Relaxed structures from a DFT study of CH2C adsorbed on Si-terminated IrSi(011) (axes b < a < c)

They can include metastable forms and reference structures, such as a clean host or a free molecule. Learned potentials proposed many of the starting structures, and made any amorphous part.

A slab (C2H2Ir48Si48), relaxed in rev-vdW-DF2 with the first 48 atoms held:
100
Lattice="13.176 0 0 -5.5698 11.9409 0 0 0 25" pbc="T T F"
Si 6.923 2.416 6
Si -0.296 2.818 6
Si 2.237 5.401 6
Si 8.194 5.803 6
Si -2.449 8.386 6
Si 3.507 8.788 6
Si 6.04 11.371 6
Si -1.179 11.774 6
Ir 0.398 0.6 6.788
Ir 4.62 2.107 6.788
Ir 8.888 3.585 6.788
Ir -0.066 5.092 6.788
Ir 4.201 6.571 6.788
Ir 8.423 8.078 6.788
Ir -0.485 9.556 6.788
Ir 3.737 11.063 6.788
Ir 6.696 0.194 7.05
Ir 10.963 1.672 7.05
Ir 2.009 3.179 7.05
Ir 6.277 4.657 7.05
Ir -2.677 6.164 7.05
Ir 1.59 7.643 7.05
Ir 5.812 9.15 7.05
Ir -3.096 10.628 7.05
Si 2.703 0.961 7.837
Si 8.66 1.364 7.837
Si 11.193 3.947 7.837
Si 3.973 4.349 7.837
Si 6.506 6.932 7.837
Si -0.713 7.334 7.837
Si 1.82 9.917 7.837
Si 7.777 10.319 7.837
Si 12.434 0.724 8.916
Si 5.215 1.126 8.916
Si 7.747 3.709 8.916
Si 0.528 4.111 8.916
Si 3.061 6.694 8.916
Si 9.018 7.096 8.916
Si -1.625 9.68 8.916
Si 4.331 10.082 8.916
Ir 10.131 0.415 9.704
Ir 1.222 1.894 9.704
Ir 5.444 3.401 9.704
Ir 9.712 4.879 9.704
Ir 0.758 6.386 9.704
Ir 5.025 7.864 9.704
Ir -3.929 9.371 9.704
Ir 0.339 10.849 9.704
Ir 7.535 1.512 9.926
Ir -1.381 2.965 9.899
Ir 2.837 4.491 9.908
Ir 7.114 5.96 9.914
Ir -1.841 7.482 9.936
Ir 2.431 8.947 9.905
Ir 6.639 10.458 9.912
Ir -2.259 11.93 9.908
Si 3.506 2.273 10.73
Si -1.162 5.243 10.71
Si 4.814 5.638 10.739
Si 7.316 8.24 10.734
Si 0.163 8.613 10.731
Si 2.627 11.228 10.749
Si -4.552 11.605 10.733
Si 9.514 2.646 10.752
Si 0.089 2.131 11.873
Si 6.114 2.481 11.878
Si 8.608 5.071 11.898
Si 1.42 5.518 11.908
Si 3.919 8.113 11.881
Si -3.237 8.443 11.853
Si -0.772 11.104 11.884
Si 5.251 11.431 11.88
Ir -2.526 6.202 12.502
Ir 6.837 0.277 12.609
Ir 10.974 1.839 12.577
Ir 2.114 3.281 12.566
Ir 6.288 4.823 12.58
Ir 1.624 7.838 12.599
Ir 5.976 9.223 12.594
Ir -3.076 10.788 12.574
Ir -1.012 8.815 12.744
Ir 4.17 1.351 12.8
Ir 8.338 2.847 12.81
Ir -0.513 4.365 12.808
Ir 3.676 5.862 12.801
Ir 8.015 7.289 12.78
Ir 3.316 10.297 12.804
Ir 7.492 11.82 12.792
Si 9.106 0.618 13.434
Si 1.847 1.051 13.395
Si 4.389 3.63 13.401
Si 5.669 7.012 13.403
Si 8.227 9.576 13.402
Si 0.957 9.998 13.418
Si 10.286 3.884 13.624
Si -0.212 6.683 13.63
C -1.896 5.254 14.252
C -1.084 6.036 15.233
H -1.649 6.806 15.781
H -0.477 5.427 15.919

A slab (C2H2Ir48Si48), relaxed in rev-vdW-DF2 with the first 48 atoms held:
100
Lattice="13.176 0 0 -5.5698 11.9409 0 0 0 25" pbc="T T F"
Si 6.923 2.416 6
Si -0.296 2.818 6
Si 2.237 5.401 6
Si 8.194 5.803 6
Si -2.449 8.386 6
Si 3.507 8.788 6
Si 6.04 11.371 6
Si -1.179 11.774 6
Ir 0.398 0.6 6.788
Ir 4.62 2.107 6.788
Ir 8.888 3.585 6.788
Ir -0.066 5.092 6.788
Ir 4.201 6.571 6.788
Ir 8.423 8.078 6.788
Ir -0.485 9.556 6.788
Ir 3.737 11.063 6.788
Ir 6.696 0.194 7.05
Ir 10.963 1.672 7.05
Ir 2.009 3.179 7.05
Ir 6.277 4.657 7.05
Ir -2.677 6.164 7.05
Ir 1.59 7.643 7.05
Ir 5.812 9.15 7.05
Ir -3.096 10.628 7.05
Si 2.703 0.961 7.837
Si 8.66 1.364 7.837
Si 11.193 3.947 7.837
Si 3.973 4.349 7.837
Si 6.506 6.932 7.837
Si -0.713 7.334 7.837
Si 1.82 9.917 7.837
Si 7.777 10.319 7.837
Si 12.434 0.724 8.916
Si 5.215 1.126 8.916
Si 7.747 3.709 8.916
Si 0.528 4.111 8.916
Si 3.061 6.694 8.916
Si 9.018 7.096 8.916
Si -1.625 9.68 8.916
Si 4.331 10.082 8.916
Ir 10.131 0.415 9.704
Ir 1.222 1.894 9.704
Ir 5.444 3.401 9.704
Ir 9.712 4.879 9.704
Ir 0.758 6.386 9.704
Ir 5.025 7.864 9.704
Ir -3.929 9.371 9.704
Ir 0.339 10.849 9.704
Ir 7.525 1.506 9.92
Ir -1.378 2.976 9.915
Ir 2.835 4.49 9.911
Ir 7.11 5.959 9.912
Ir -1.846 7.483 9.923
Ir 2.436 8.953 9.92
Ir 6.638 10.458 9.907
Ir -2.256 11.931 9.908
Si 3.514 2.269 10.736
Si 9.508 2.65 10.748
Si -1.173 5.257 10.738
Si 4.812 5.636 10.738
Si 7.306 8.241 10.732
Si 0.153 8.619 10.697
Si 2.603 11.246 10.737
Si -4.555 11.603 10.73
Si 0.101 2.111 11.877
Si 6.133 2.499 11.883
Si 8.573 5.106 11.885
Si 1.396 5.481 11.913
Si 3.885 8.09 11.855
Si -3.267 8.427 11.873
Si -0.734 11.079 11.898
Si 5.261 11.453 11.876
Ir 6.842 0.307 12.638
Ir 10.973 1.831 12.601
Ir 2.152 3.259 12.572
Ir 6.267 4.833 12.59
Ir -2.537 6.217 12.552
Ir 1.539 7.808 12.566
Ir 5.94 9.233 12.576
Ir -3.065 10.768 12.554
Ir -1.006 8.809 12.73
Ir 4.195 1.33 12.798
Ir 8.368 2.872 12.801
Ir -0.507 4.287 12.782
Ir 3.653 5.865 12.792
Ir 7.976 7.303 12.793
Ir 3.291 10.269 12.75
Ir 7.5 11.814 12.8
Si 9.104 0.616 13.42
Si 1.869 1.033 13.394
Si 4.393 3.62 13.407
Si 10.332 4.032 13.433
Si 5.633 7.025 13.409
Si 8.207 9.582 13.401
Si -0.358 6.516 13.619
Si 1.023 10.127 13.616
C 0.505 8.507 14.257
C 0.096 7.46 15.237
H 0.938 7.023 15.796
H -0.732 7.729 15.909

A slab (C2H2Ir48Si48), relaxed in rev-vdW-DF2 with the first 48 atoms held:
100
Lattice="13.176 0 0 -5.5698 11.9409 0 0 0 25" pbc="T T F"
Si 6.923 2.416 6
Si -0.296 2.818 6
Si 2.237 5.401 6
Si 8.194 5.803 6
Si -2.449 8.386 6
Si 3.507 8.788 6
Si 6.04 11.371 6
Si -1.179 11.774 6
Ir 0.398 0.6 6.788
Ir 4.62 2.107 6.788
Ir 8.888 3.585 6.788
Ir -0.066 5.092 6.788
Ir 4.201 6.571 6.788
Ir 8.423 8.078 6.788
Ir -0.485 9.556 6.788
Ir 3.737 11.063 6.788
Ir 6.696 0.194 7.05
Ir 10.963 1.672 7.05
Ir 2.009 3.179 7.05
Ir 6.277 4.657 7.05
Ir -2.677 6.164 7.05
Ir 1.59 7.643 7.05
Ir 5.812 9.15 7.05
Ir -3.096 10.628 7.05
Si 2.703 0.961 7.837
Si 8.66 1.364 7.837
Si 11.193 3.947 7.837
Si 3.973 4.349 7.837
Si 6.506 6.932 7.837
Si -0.713 7.334 7.837
Si 1.82 9.917 7.837
Si 7.777 10.319 7.837
Si 12.434 0.724 8.916
Si 5.215 1.126 8.916
Si 7.747 3.709 8.916
Si 0.528 4.111 8.916
Si 3.061 6.694 8.916
Si 9.018 7.096 8.916
Si -1.625 9.68 8.916
Si 4.331 10.082 8.916
Ir 10.131 0.415 9.704
Ir 1.222 1.894 9.704
Ir 5.444 3.401 9.704
Ir 9.712 4.879 9.704
Ir 0.758 6.386 9.704
Ir 5.025 7.864 9.704
Ir -3.929 9.371 9.704
Ir 0.339 10.849 9.704
Ir 7.524 1.496 9.904
Ir -1.382 2.972 9.914
Ir 2.833 4.489 9.908
Ir 7.098 5.949 9.924
Ir -1.85 7.474 9.907
Ir 2.421 8.936 9.908
Ir 6.641 10.458 9.915
Ir -2.258 11.929 9.921
Si 3.528 2.28 10.71
Si 9.497 2.647 10.735
Si -1.178 5.255 10.721
Si 7.311 8.234 10.722
Si 0.134 8.613 10.746
Si 2.638 11.214 10.724
Si -4.556 11.604 10.74
Si 4.798 5.638 10.784
Si 6.115 2.466 11.832
Si 1.429 5.479 11.84
Si 0.079 2.126 11.881
Si 8.55 5.09 11.869
Si 3.881 8.033 11.886
Si -3.258 8.445 11.878
Si -0.791 11.039 11.869
Si 5.245 11.426 11.879
Ir 6.833 0.252 12.543
Ir -2.562 6.225 12.548
Ir 10.954 1.831 12.583
Ir 2.13 3.238 12.57
Ir 6.242 4.771 12.617
Ir 1.577 7.81 12.609
Ir 5.932 9.189 12.557
Ir -3.105 10.771 12.593
Ir 4.189 1.3 12.733
Ir 8.346 2.852 12.792
Ir -0.517 4.322 12.784
Ir 7.968 7.282 12.778
Ir -1.025 8.829 12.802
Ir 3.304 10.269 12.779
Ir 7.481 11.824 12.798
Ir 3.638 5.829 12.912
Si 9.08 0.606 13.397
Si 1.879 1.02 13.415
Si 10.321 4.022 13.404
Si -0.316 6.596 13.385
Si 5.652 6.973 13.439
Si 8.182 9.562 13.399
Si 0.965 9.993 13.419
Si 4.642 3.406 13.723
C 3.026 4.112 14.237
C 2.652 5.229 14.97
H 1.606 5.54 15.015
H 3.288 5.595 15.782

A slab (C2H2Ir48Si48), relaxed in rev-vdW-DF2 with the first 48 atoms held:
100
Lattice="13.176 0 0 -5.5698 11.9409 0 0 0 25" pbc="T T F"
Si 6.923 2.416 6
Si -0.296 2.818 6
Si 2.237 5.401 6
Si 8.194 5.803 6
Si -2.449 8.386 6
Si 3.507 8.788 6
Si 6.04 11.371 6
Si -1.179 11.774 6
Ir 0.398 0.6 6.788
Ir 4.62 2.107 6.788
Ir 8.888 3.585 6.788
Ir -0.066 5.092 6.788
Ir 4.201 6.571 6.788
Ir 8.423 8.078 6.788
Ir -0.485 9.556 6.788
Ir 3.737 11.063 6.788
Ir 6.696 0.194 7.05
Ir 10.963 1.672 7.05
Ir 2.009 3.179 7.05
Ir 6.277 4.657 7.05
Ir -2.677 6.164 7.05
Ir 1.59 7.643 7.05
Ir 5.812 9.15 7.05
Ir -3.096 10.628 7.05
Si 2.703 0.961 7.837
Si 8.66 1.364 7.837
Si 11.193 3.947 7.837
Si 3.973 4.349 7.837
Si 6.506 6.932 7.837
Si -0.713 7.334 7.837
Si 1.82 9.917 7.837
Si 7.777 10.319 7.837
Si 12.434 0.724 8.916
Si 5.215 1.126 8.916
Si 7.747 3.709 8.916
Si 0.528 4.111 8.916
Si 3.061 6.694 8.916
Si 9.018 7.096 8.916
Si -1.625 9.68 8.916
Si 4.331 10.082 8.916
Ir 10.131 0.415 9.704
Ir 1.222 1.894 9.704
Ir 5.444 3.401 9.704
Ir 9.712 4.879 9.704
Ir 0.758 6.386 9.704
Ir 5.025 7.864 9.704
Ir -3.929 9.371 9.704
Ir 0.339 10.849 9.704
Ir 7.541 1.512 9.929
Ir -1.376 2.986 9.925
Ir 2.837 4.489 9.921
Ir 7.114 5.97 9.925
Ir -1.845 7.476 9.922
Ir 2.435 8.961 9.922
Ir 6.641 10.469 9.919
Ir -2.258 11.936 9.916
Si 4.813 5.646 10.734
Si 7.31 8.26 10.743
Si 0.144 8.623 10.748
Si 3.488 2.288 10.751
Si 9.487 2.668 10.79
Si -1.168 5.266 10.768
Si 2.627 11.236 10.761
Si -4.55 11.617 10.754
Si 6.122 2.489 11.816
Si 8.686 5.185 11.85
Si 0.122 2.183 11.894
Si 1.503 5.492 11.903
Si 3.943 8.106 11.895
Si -3.205 8.507 11.89
Si -0.754 11.106 11.88
Si 5.255 11.494 11.892
Ir 6.863 0.317 12.606
Ir 10.923 1.93 12.583
Ir 6.44 4.823 12.587
Ir -2.497 6.296 12.649
Ir 1.655 7.83 12.593
Ir 5.968 9.271 12.614
Ir -3.07 10.841 12.614
Ir 2.187 3.285 12.656
Ir 4.209 1.35 12.76
Ir -0.469 4.361 12.834
Ir 3.768 5.808 12.832
Ir 8.02 7.35 12.793
Ir -0.966 8.868 12.816
Ir 3.33 10.323 12.825
Ir 7.481 11.88 12.803
Ir 8.325 2.93 13.203
Si 1.868 1.082 13.431
Si -0.22 6.641 13.431
Si 5.69 7.044 13.418
Si 8.226 9.63 13.403
Si 1.002 10.031 13.423
Si 9.092 0.664 13.465
Si 10.394 4.097 13.491
Si 4.464 3.58 13.619
C 6.812 3.71 14.189
C 5.778 3.469 15.163
H 5.503 4.369 15.736
H 5.844 2.57 15.79

A slab (C2H2Ir48Si48), relaxed in rev-vdW-DF2 with the first 48 atoms held:
100
Lattice="13.176 0 0 -5.5698 11.9409 0 0 0 25" pbc="T T F"
Si 6.923 2.416 6
Si -0.296 2.818 6
Si 2.237 5.401 6
Si 8.194 5.803 6
Si -2.449 8.386 6
Si 3.507 8.788 6
Si 6.04 11.371 6
Si -1.179 11.774 6
Ir 0.398 0.6 6.788
Ir 4.62 2.107 6.788
Ir 8.888 3.585 6.788
Ir -0.066 5.092 6.788
Ir 4.201 6.571 6.788
Ir 8.423 8.078 6.788
Ir -0.485 9.556 6.788
Ir 3.737 11.063 6.788
Ir 6.696 0.194 7.05
Ir 10.963 1.672 7.05
Ir 2.009 3.179 7.05
Ir 6.277 4.657 7.05
Ir -2.677 6.164 7.05
Ir 1.59 7.643 7.05
Ir 5.812 9.15 7.05
Ir -3.096 10.628 7.05
Si 2.703 0.961 7.837
Si 8.66 1.364 7.837
Si 11.193 3.947 7.837
Si 3.973 4.349 7.837
Si 6.506 6.932 7.837
Si -0.713 7.334 7.837
Si 1.82 9.917 7.837
Si 7.777 10.319 7.837
Si 12.434 0.724 8.916
Si 5.215 1.126 8.916
Si 7.747 3.709 8.916
Si 0.528 4.111 8.916
Si 3.061 6.694 8.916
Si 9.018 7.096 8.916
Si -1.625 9.68 8.916
Si 4.331 10.082 8.916
Ir 10.131 0.415 9.704
Ir 1.222 1.894 9.704
Ir 5.444 3.401 9.704
Ir 9.712 4.879 9.704
Ir 0.758 6.386 9.704
Ir 5.025 7.864 9.704
Ir -3.929 9.371 9.704
Ir 0.339 10.849 9.704
Ir 7.523 1.5 9.912
Ir 2.832 4.486 9.904
Ir 7.11 5.958 9.91
Ir -1.851 7.484 9.896
Ir 2.425 8.944 9.905
Ir 6.637 10.454 9.909
Ir -2.261 11.926 9.908
Ir -1.357 3.012 9.97
Si 3.522 2.262 10.73
Si 9.496 2.653 10.739
Si -1.168 5.295 10.726
Si 4.812 5.634 10.733
Si 7.311 8.239 10.732
Si 0.131 8.62 10.742
Si 2.623 11.224 10.742
Si -4.555 11.592 10.734
Si 0.093 2.05 11.858
Si 6.129 2.476 11.883
Si 8.574 5.099 11.88
Si 1.399 5.468 11.88
Si 3.887 8.091 11.877
Si -3.255 8.434 11.872
Si -0.781 11.078 11.883
Si 5.241 11.419 11.885
Ir 2.145 3.226 12.54
Ir -2.515 6.212 12.512
Ir 6.837 0.262 12.591
Ir 10.942 1.808 12.569
Ir 6.266 4.82 12.577
Ir 1.576 7.8 12.562
Ir 5.949 9.209 12.58
Ir -3.092 10.778 12.571
Ir 4.189 1.324 12.796
Ir 8.357 2.869 12.799
Ir -0.503 4.189 12.764
Ir 3.65 5.841 12.778
Ir 7.984 7.286 12.782
Ir -1.032 8.83 12.789
Ir 3.295 10.273 12.794
Ir 7.48 11.796 12.8
Si 9.084 0.613 13.415
Si 1.859 1.019 13.413
Si 4.388 3.611 13.396
Si 10.33 4.032 13.429
Si 5.634 7.001 13.41
Si 8.21 9.56 13.413
Si 0.959 9.978 13.417
Si -0.338 6.653 13.565
C -0.02 5.164 14.567
C 0.353 4.652 15.734
H 0.504 3.579 15.887
H 0.515 5.303 16.601
